Relaxed structures from a DFT study of the Σ3 (110) twist grain boundary in fluorite NiSi2

They can include metastable forms and reference structures, such as a clean host or a free molecule. Learned potentials proposed many of the starting structures, and made any amorphous part.

One form of the boundary (45 Ni and 90 Si atoms), relaxed in r2SCAN:
135
Lattice="6.5966 0 -0.0079 0 9.329 -0.0005 -1.0604 -3.098 28.7385" pbc="T T T"
Ni 4.947 0 0.922
Si 4.957 2.332 0.938
Si 2.753 3.894 0.939
Si 0.546 5.435 0.938
Si 4.938 6.997 0.937
Si 0.55 0.775 0.972
Ni 0.559 3.104 0.971
Ni 2.74 6.226 0.97
Si 2.748 8.555 0.973
Si 3.837 0.791 2.815
Ni 3.857 3.127 2.827
Ni 6.038 6.202 2.825
Si 6.057 8.539 2.815
Ni 1.649 0.001 2.889
Si 1.666 2.336 2.876
Si 6.063 3.885 2.871
Si 3.832 5.445 2.87
Si 1.632 6.994 2.875
Ni 4.947 0 4.642
Si 4.991 2.322 4.692
Si 4.905 7.007 4.691
Si 0.563 0.778 4.806
Ni 0.584 3.11 4.783
Si 2.766 3.881 4.764
Si 0.533 5.449 4.763
Ni 2.715 6.221 4.781
Si 2.734 8.552 4.807
Si 3.913 0.727 6.564
Ni 3.949 3.051 6.554
Si 6.038 3.931 6.627
Si 3.859 5.397 6.622
Ni 5.946 6.279 6.554
Si 5.981 8.604 6.563
Ni 1.648 0.001 6.734
Si 1.737 2.344 6.717
Si 1.562 6.986 6.716
Ni 4.948 0.003 8.594
Si 4.865 2.347 8.602
Si 5.04 6.988 8.598
Si 0.562 3.93 8.697
Si 2.741 5.4 8.688
Si 0.615 -0.725 8.762
Si 2.683 0.728 8.761
Ni 2.651 3.053 8.76
Ni 0.653 6.277 8.762
Si 3.863 -0.772 10.519
Si 6.033 0.781 10.52
Ni 6.018 3.113 10.546
Si 3.835 3.884 10.549
Ni 3.885 6.225 10.525
Si 1.611 2.324 10.622
Si 6.066 5.453 10.554
Si 1.693 7.008 10.624
Ni 1.648 0.001 10.687
Ni 4.946 0.006 12.441
Si 2.766 5.449 12.437
Si 4.967 6.999 12.432
Si 0.536 -0.789 12.512
Si 2.757 0.796 12.511
Si 4.938 2.341 12.452
Ni 2.746 3.131 12.481
Si 0.54 3.888 12.457
Ni 0.559 6.205 12.489
Ni 3.859 6.233 14.327
Si 3.846 -0.767 14.354
Ni 1.643 -0.003 14.41
Si 6.046 0.786 14.355
Si 1.647 2.331 14.37
Ni 6.049 3.115 14.361
Si 3.855 3.898 14.367
Si 6.052 5.444 14.374
Si 1.655 6.996 14.383
Ni 4.942 0.025 16.248
Si 2.745 5.434 16.226
Si 4.965 7.018 16.225
Si 0.535 -0.769 16.305
Si 2.736 0.78 16.3
Si 4.961 2.341 16.28
Ni 2.756 3.098 16.256
Si 0.564 3.888 16.285
Ni 0.556 6.223 16.296
Si 3.808 -0.778 18.113
Si 3.891 3.905 18.115
Ni 3.854 6.228 18.05
Ni 1.617 0.005 18.212
Si -0.564 0.777 18.183
Si 1.667 2.346 18.188
Ni -0.516 3.117 18.191
Si -0.531 5.448 18.217
Si 1.638 7.002 18.218
Ni 4.849 -0.048 19.975
Si 2.761 0.83 20.049
Si 4.94 2.299 20.04
Ni 2.85 3.176 19.977
Si 2.819 5.501 19.976
Si 4.886 6.955 19.975
Si 0.462 -0.758 20.139
Si 0.637 3.883 20.135
Ni 0.553 6.227 20.143
Si 3.94 -0.756 22.021
Si 3.765 3.885 22.02
Ni 3.854 6.229 22.004
Si 1.643 0.832 22.115
Si -0.537 2.298 22.11
Si -0.479 -2.374 22.174
Ni -0.444 -0.049 22.183
Ni 1.552 3.179 22.183
Si 1.588 5.503 22.173
Si 2.768 -2.323 23.931
Si 4.939 5.452 23.931
Si 0.597 -0.778 24.046
Ni 2.787 0.009 23.956
Si 4.969 0.78 23.974
Si 2.736 2.348 23.973
Ni 4.918 3.119 23.954
Si 0.511 3.907 24.045
Ni 0.555 6.23 24.095
Ni 3.853 6.229 25.848
Si -0.555 -2.309 25.922
Si 3.87 -0.765 25.862
Ni -0.536 0.027 25.912
Si 1.669 0.785 25.867
Si -0.561 2.344 25.866
Ni 1.644 3.102 25.91
Si 3.836 3.894 25.861
Si 1.664 5.439 25.922
Si 2.754 -2.325 27.764
Si 0.564 -0.768 27.8
Ni 2.762 0.004 27.767
Si 4.956 0.794 27.799
Si 2.749 2.335 27.798
Ni 4.943 3.126 27.766
Si 0.545 3.897 27.799
Si 4.951 5.455 27.765
Ni 0.554 6.229 27.815

One form of the boundary (82 Ni and 164 Si atoms), relaxed in r2SCAN:
246
Lattice="13.1932 0 0.0019 0 9.329 0.0022 2.356 -0.4932 26.566" pbc="T T T"
Ni 0 0 0
Ni 6.597 0 0
Si 8.783 0.792 0.004
Si 6.591 2.331 0.021
Si 13.192 2.327 0.018
Ni 8.779 3.117 0.015
Si 4.387 3.887 0.015
Si 10.976 3.896 0.022
Ni 11.004 6.225 0.032
Si 11.004 8.558 0.004
Ni 3.301 -0.026 1.865
Ni 9.887 -0.004 1.867
Si 5.484 0.796 1.91
Si 12.082 0.804 1.91
Si 3.298 2.319 1.867
Si 9.882 2.335 1.934
Ni 5.483 3.106 1.913
Ni 12.076 3.11 1.898
Si 1.071 3.894 1.872
Si 7.678 3.881 1.941
Si 5.521 5.427 1.889
Si 12.117 5.426 1.907
Ni 1.113 6.222 1.85
Ni 7.711 6.224 1.856
Si 3.303 6.968 1.9
Si 9.899 6.987 1.921
Si 1.102 8.542 1.888
Si 7.697 8.555 1.907
Ni 13.178 0.004 3.748
Si 2.159 0.817 3.722
Ni 2.173 3.108 3.668
Si 11.002 8.531 3.75
Ni 6.557 0.009 3.767
Si 8.785 0.813 3.784
Ni 8.791 3.118 3.805
Si 2.193 5.399 3.796
Si 8.797 5.419 3.786
Ni 4.429 6.175 3.764
Ni 11.047 6.184 3.777
Si 6.6 6.99 3.766
Si 13.227 6.977 3.781
Si 4.391 8.519 3.761
Si 6.597 2.383 3.906
Si 13.16 2.398 3.917
Si 4.377 3.843 3.864
Si 10.973 3.846 3.85
Ni 3.215 -0.004 5.521
Ni 9.85 9.209 5.53
Si 11.986 0.743 5.633
Si 3.115 2.408 5.605
Ni 1.195 6.295 5.599
Ni 7.739 6.298 5.569
Si 9.882 6.93 5.597
Si 3.315 6.994 5.602
Si 1.1 8.589 5.603
Si 7.727 8.598 5.599
Si 5.384 0.745 5.671
Si 5.631 5.326 5.654
Si 12.256 5.328 5.652
Ni 5.41 3.023 5.76
Ni 11.924 3.059 5.754
Si 9.473 3.081 6.068
Si 8.81 5.105 7.351
Si 8.978 0.876 7.455
Si 2.156 5.225 7.48
Si 2.342 0.613 7.577
Si 6.677 3.585 7.617
Si 13.28 3.61 7.564
Si 4.511 6.777 7.628
Si 11.054 6.828 7.624
Si 6.652 8.258 7.64
Ni 11.114 -0.124 7.672
Si 4.519 2.187 7.736
Si 11.097 2.196 7.695
Ni 2.299 2.913 7.689
Ni 6.622 5.917 7.708
Ni 13.142 5.983 7.698
Si 13.211 8.303 7.656
Ni 4.548 9.15 7.666
Si 7.835 2.181 9.335
Ni 7.818 -0.171 9.429
Si 9.933 3.593 9.424
Ni 9.905 5.899 9.378
Ni 3.356 5.988 9.445
Si 9.958 8.294 9.441
Si 5.619 0.567 9.524
Si 12.216 0.554 9.528
Si 1.18 2.111 9.501
Si 3.385 3.668 9.533
Si 5.553 5.169 9.523
Si 12.136 5.156 9.5
Si 1.176 6.748 9.457
Si 7.777 6.788 9.464
Si 3.392 8.327 9.474
Ni 1.212 9.09 9.481
Ni 5.6 2.87 9.639
Ni 12.19 2.862 9.603
Si 8.852 5.189 11.327
Si 11.048 6.721 11.298
Si 4.473 6.77 11.347
Si 2.291 0.548 11.378
Si 8.879 0.542 11.365
Si 11.06 2.068 11.419
Ni 2.284 2.877 11.435
Ni 8.876 2.862 11.389
Si 13.285 3.654 11.433
Si 2.266 5.21 11.351
Ni 6.668 6.019 11.392
Ni 13.263 5.985 11.367
Si 6.697 8.342 11.352
Si 13.281 8.303 11.372
Ni 11.073 9.041 11.377
Ni 4.487 9.091 11.399
Si 4.479 2.092 11.45
Si 6.701 3.669 11.451
Ni 3.379 5.987 13.239
Ni 9.966 5.958 13.209
Ni 1.18 -0.243 13.283
Ni 7.776 -0.243 13.283
Si 5.585 0.547 13.295
Si 12.165 0.521 13.274
Si 1.183 2.084 13.308
Si 7.777 2.08 13.277
Ni 12.174 2.855 13.327
Si 9.976 3.629 13.282
Si 3.39 3.652 13.313
Si 5.577 5.213 13.284
Si 12.163 5.19 13.253
Si 1.177 6.758 13.256
Si 7.776 6.763 13.289
Si 3.388 8.321 13.292
Si 9.968 8.295 13.271
Ni 5.587 2.884 13.357
Si 2.268 5.189 15.133
Si 8.852 5.173 15.115
Ni 13.269 5.965 15.131
Si 4.492 6.774 15.147
Si 11.074 6.751 15.115
Ni 4.48 -0.199 15.189
Ni 11.066 -0.249 15.167
Si 2.272 0.539 15.194
Si 8.856 0.5 15.214
Si 11.08 2.072 15.219
Ni 8.885 2.823 15.174
Ni 2.29 2.858 15.199
Si 13.287 3.632 15.215
Si 6.701 3.653 15.239
Ni 6.677 5.98 15.176
Si 6.674 8.3 15.201
Si 13.262 8.294 15.188
Si 4.505 2.122 15.268
Ni 9.953 5.972 16.927
Si 10 3.673 17.043
Si 12.167 5.175 17.033
Ni 3.363 5.98 16.963
Si 3.337 8.289 17.038
Si 9.934 8.275 17.042
Ni 7.735 -0.316 17.135
Ni 14.34 -0.248 17.085
Si 5.595 0.548 17.124
Si 12.16 0.515 17.092
Si 7.775 2.054 17.102
Si 14.377 2.095 17.109
Ni 12.197 2.854 17.121
Si 3.417 3.686 17.066
Si 5.62 5.249 17.142
Si 14.373 6.732 17.065
Ni 5.648 2.943 17.187
Si 7.718 6.662 17.231
Si 11.034 6.655 18.83
Ni 11.005 -0.308 18.9
Si 2.342 0.539 18.91
Si 8.901 0.585 18.926
Si 4.499 2.014 18.942
Si 11.042 2.065 18.938
Ni 2.411 2.859 18.868
Ni 8.931 2.925 18.858
Si 8.876 5.257 18.949
Ni 13.254 5.929 18.877
Si 4.456 6.646 18.87
Ni 4.439 8.966 18.894
Si 2.273 5.232 19.002
Si 13.211 8.229 18.989
Si 13.397 3.617 19.086
Si 6.575 7.966 19.111
Si 6.743 3.738 19.215
Si 6.079 5.761 20.498
Ni 3.629 5.784 20.812
Ni 10.143 5.819 20.806
Si 3.297 3.514 20.914
Si 9.922 3.516 20.912
Si 3.567 8.099 20.933
Si 10.169 8.097 20.895
Ni 5.703 -0.367 21.036
Si 7.826 0.244 20.967
Si 14.453 0.253 20.962
Si 12.238 1.848 20.964
Si 5.671 1.912 20.969
Ni 7.814 2.544 20.997
Ni 14.358 2.547 20.967
Si 12.438 6.434 20.961
Ni 12.338 8.846 21.044
Si 2.393 6.445 22.649
Si 4.58 4.996 22.715
Si 11.176 4.999 22.702
Si 8.956 6.459 22.66
Si 4.551 0.311 22.816
Si 11.162 0.323 22.805
Si 2.326 1.865 22.785
Si 8.953 1.852 22.799
Ni 4.506 2.658 22.788
Ni 11.124 2.667 22.802
Si 6.756 3.423 22.78
Si 13.36 3.443 22.77
Ni 6.762 5.725 22.761
Si 6.768 8.029 22.781
Si 13.394 8.025 22.843
Ni 2.375 8.838 22.818
Ni 8.996 8.833 22.799
Ni 13.38 5.734 22.898
Si 5.654 1.855 24.645
Si 7.875 4.961 24.625
Si 5.671 6.507 24.632
Si 7.856 0.287 24.659
Si 14.451 0.3 24.678
Si 12.25 1.874 24.666
Ni 7.841 2.619 24.71
Ni 14.44 2.62 24.715
Si 3.436 3.416 24.659
Si 10.032 3.415 24.677
Si 14.482 4.948 24.694
Ni 3.477 5.732 24.668
Ni 10.07 5.736 24.652
Si 12.255 6.523 24.699
Si 3.471 8.038 24.656
Si 10.069 8.046 24.656
Ni 5.666 8.846 24.699
Ni 12.252 8.868 24.7
Ni 4.549 2.617 26.534
Si 4.577 4.946 26.544
Si 2.361 6.515 26.548
Si 8.962 6.511 26.545
Si 4.549 0.284 26.561
Si 11.166 4.955 26.55
Ni 6.774 5.725 26.551
Si 6.77 8.05 26.562

One form of the boundary (40 Ni and 80 Si atoms), relaxed in r2SCAN:
120
Lattice="6.5966 0 -0.002 0 9.329 -0.0024 -2.2105 -4.5174 26.3763" pbc="T T T"
Si 3.295 2.337 0.001
Si 1.096 3.881 0.002
Ni 3.298 4.664 0
Si 5.493 5.441 -0.004
Si 3.293 6.986 -0.002
Ni 5.494 7.763 0.007
Si 1.099 8.557 0.003
Si 2.204 0.798 1.908
Ni 4.403 1.565 1.878
Si 0.003 2.348 1.905
Si 4.41 3.888 1.905
Ni 0.005 4.673 1.885
Si 2.197 5.448 1.894
Si 0.014 7.001 1.913
Ni 2.21 7.789 1.891
Si 4.406 8.574 1.911
Si 5.513 0.807 3.789
Ni 1.101 1.595 3.789
Si 3.309 2.342 3.824
Si 1.103 3.942 3.836
Ni 3.3 4.642 3.753
Si 5.479 5.473 3.79
Si 3.323 6.963 3.771
Ni 5.52 7.803 3.785
Si 1.102 8.585 3.796
Ni 4.461 1.564 5.647
Ni -0.019 4.831 5.616
Ni 2.286 7.803 5.559
Si 4.436 -0.76 5.678
Si 2.268 0.781 5.666
Si -0.048 2.532 5.683
Si 2.182 5.457 5.716
Si 4.312 3.918 5.818
Si 0.045 7.147 5.847
Ni 0.995 -0.672 7.51
Si 5.472 0.384 7.549
Si 1.082 1.642 7.56
Ni 3.472 5.249 7.573
Si 5.709 4.813 7.671
Si 3.111 7.531 7.66
Si -0.01 -1.543 9.337
Ni 4.357 -0.764 9.349
Si 4.349 1.655 9.306
Si -0.058 3.185 9.331
Si 2.169 0.035 9.372
Ni 2.145 2.377 9.427
Si 2.199 4.726 9.378
Si 4.441 6.217 9.385
Ni 0.034 5.516 9.602
Si 5.461 0.053 11.204
Si 3.261 -1.484 11.254
Ni 1.058 -0.705 11.301
Si 1.071 1.617 11.291
Ni 5.457 2.38 11.281
Si 3.257 3.203 11.262
Ni 3.322 5.527 11.34
Si 1.142 6.3 11.346
Si 5.498 4.709 11.365
Ni 4.359 -0.692 13.123
Si -0.044 -1.493 13.169
Si 2.171 0.081 13.167
Si 4.384 1.631 13.191
Ni 2.189 2.402 13.187
Si -0.006 3.174 13.183
Si 2.207 4.724 13.207
Si 4.422 6.298 13.205
Ni 0.019 5.496 13.252
Si 3.235 -1.495 15.028
Ni 1.055 -0.722 15.034
Si -1.12 0.096 15.009
Si 1.121 1.602 15.113
Ni -1.079 2.424 15.094
Si 3.306 3.188 15.084
Ni 3.32 5.51 15.073
Si 1.117 6.288 15.12
Si -1.083 4.751 15.17
Ni 4.343 -0.711 16.772
Ni 2.233 2.428 16.948
Si -0.064 -1.412 16.989
Si 2.179 0.079 16.997
Si 4.436 1.619 17.044
Si 2.209 4.77 17.002
Ni 0.021 5.569 17.026
Si 4.388 6.348 17.038
Si 0.029 3.15 17.068
Si 1.266 -2.726 18.714
Si -1.331 -0.008 18.703
Ni 0.905 -0.444 18.802
Si 3.296 3.163 18.815
Si -1.094 4.42 18.826
Ni 3.383 5.477 18.864
Si 4.333 -2.342 20.527
Si 0.066 0.887 20.556
Si 2.196 -0.652 20.658
Si 4.426 2.273 20.691
Ni -0.083 3.241 20.728
Si 2.11 4.024 20.708
Si -0.058 5.565 20.697
Ni 2.092 -2.998 20.815
Ni 4.396 -0.026 20.758
Si 3.274 0.863 22.539
Si 3.276 -3.781 22.579
Ni -1.142 -2.998 22.589
Si 1.055 -2.158 22.604
Si -1.101 -0.668 22.585
Ni 1.078 0.162 22.622
Si 1.069 2.463 22.55
Ni 3.277 3.21 22.585
Si -1.135 3.998 22.585
Si -0.028 -3.769 24.464
Ni 2.168 -2.984 24.483
Si 4.364 -2.196 24.461
Si 2.181 -0.643 24.48
Ni 4.373 0.132 24.489
Si -0.032 0.917 24.469
Si 4.375 2.457 24.469
Ni -0.025 3.24 24.497
Si 2.174 4.006 24.467
Si 3.279 -3.752 26.372
Ni -1.116 -2.959 26.367
